Relaxed structures: R-3m CuCrO2(1-102) on Fd-3m Si(100)

4 cells of CuCrO2(1-102) on 5 of Si(100), with [13-41] along [01-3]; the film is strained by +2.2% and +1.8% in the plane and −1.7% along its normal. The learned potential PET-MAD placed the film on the substrate, for up to three pairs of terminations. DFT then relaxed up to 6 Å on each side of the interface, with the rest of the substrate held and the rest of the film rigid, and the same atoms of each slab alone.

The strained slab of R-3m CuCrO2(1-102) alone (32 Cr, 32 Cu and 64 O atoms), relaxed in r2SCAN+rVV10:
128
Lattice="3.8403 7.6806 0 -7.6806 3.8403 0 0 0 30.72" pbc="T T F"
O -3.492 3.43 6.648
O -0.611 4.39 6.648
O 2.269 5.35 6.648
O -2.532 10.15 6.648
Cu -2.933 1.75 7.118
Cu -0.053 2.71 7.118
Cr -5.285 4.007 7.086
Cr -2.404 4.967 7.086
Cr 0.476 5.927 7.086
Cr 3.356 6.887 7.086
Cu -4.853 7.51 7.117
Cu -1.973 8.47 7.118
O -7.153 4.8 7.41
O -4.272 5.76 7.41
O -1.392 6.721 7.41
O 1.488 7.681 7.411
O -5.204 3.759 8.978
O -2.324 4.719 8.978
O 0.556 5.679 8.978
O -4.244 10.479 8.978
Cu -1.751 2.998 9.384
Cu 1.129 3.958 9.383
Cr -7.038 4.462 9.376
Cr -4.158 5.422 9.376
Cr -1.278 6.382 9.376
Cr 1.603 7.342 9.375
Cu -3.671 8.758 9.383
Cu -0.791 9.718 9.383
O -1.185 1.298 9.838
O -5.985 6.098 9.838
O -3.105 7.058 9.838
O -0.225 8.018 9.838
O -6.899 4.044 11.309
O -4.019 5.004 11.309
O -1.139 5.964 11.309
O 1.741 6.924 11.309
Cr -1.045 0.892 11.775
Cu -3.448 3.292 11.776
Cu -0.568 4.252 11.776
Cu 2.312 5.212 11.776
Cr -5.845 5.693 11.775
Cr -2.965 6.653 11.775
Cr -0.085 7.613 11.775
Cu -2.488 10.012 11.776
O -2.918 1.562 12.261
O -0.038 2.522 12.261
O -4.838 7.322 12.261
O -1.958 8.282 12.261
O -5.64 5.215 13.68
O -2.76 6.176 13.68
O 0.12 7.136 13.68
O 3.001 8.096 13.68
Cr 0.171 2.046 14.166
Cu -5.113 3.485 14.166
Cu -2.232 4.445 14.166
Cu 0.648 5.405 14.166
Cr -4.63 6.846 14.166
Cr -1.749 7.806 14.166
Cr 1.131 8.766 14.166
Cu -4.153 10.205 14.166
O -1.703 2.715 14.652
O 1.178 3.675 14.652
O -3.623 8.476 14.652
O -0.743 9.436 14.652
O 0.376 1.568 16.07
O -4.424 6.369 16.07
O -1.544 7.329 16.07
O 1.336 8.289 16.07
Cr -1.494 2.239 16.557
Cr 1.386 3.199 16.557
Cu -6.777 3.678 16.557
Cu -3.897 4.638 16.557
Cu -1.017 5.598 16.557
Cu 1.864 6.558 16.557
Cr -3.414 7.999 16.557
Cr -0.534 8.959 16.557
O -3.367 2.908 17.043
O -0.487 3.868 17.043
O 2.393 4.828 17.043
O -2.407 9.629 17.043
O -1.288 1.761 18.461
O -6.089 6.562 18.461
O -3.209 7.522 18.461
O -0.328 8.482 18.461
Cr -3.158 2.432 18.947
Cr -0.278 3.392 18.947
Cu -5.561 4.831 18.948
Cu -2.681 5.791 18.948
Cu 0.199 6.751 18.948
Cu 3.079 7.711 18.948
Cr -5.078 8.192 18.947
Cr -2.198 9.152 18.947
O -5.032 3.101 19.433
O -2.151 4.061 19.433
O 0.729 5.021 19.433
O -4.072 9.822 19.433
O -3.046 2.026 20.872
O -0.166 2.986 20.872
O -4.967 7.787 20.872
O -2.086 8.747 20.872
Cu 0.403 1.278 21.304
Cu -4.397 6.078 21.304
Cu -1.517 7.038 21.304
Cu 1.363 7.998 21.304
Cr -4.874 2.696 21.364
Cr -1.994 3.656 21.364
Cr 0.886 4.616 21.364
Cr -3.914 9.416 21.364
O -6.712 3.404 21.753
O -3.832 4.364 21.753
O -0.952 5.324 21.753
O 1.928 6.284 21.753
O -1.883 3.333 23.335
O 0.997 4.293 23.335
O -3.803 9.094 23.335
O -0.923 10.054 23.335
Cu -1.302 1.57 23.676
Cr -3.78 4.177 23.663
Cr -0.899 5.138 23.663
Cr 1.981 6.098 23.663
Cu -6.103 6.371 23.676
Cu -3.222 7.331 23.676
Cu -0.342 8.291 23.676
Cr -2.82 10.898 23.663
O -5.542 4.664 24.198
O -2.662 5.624 24.198
O 0.219 6.584 24.198
O 3.099 7.544 24.198
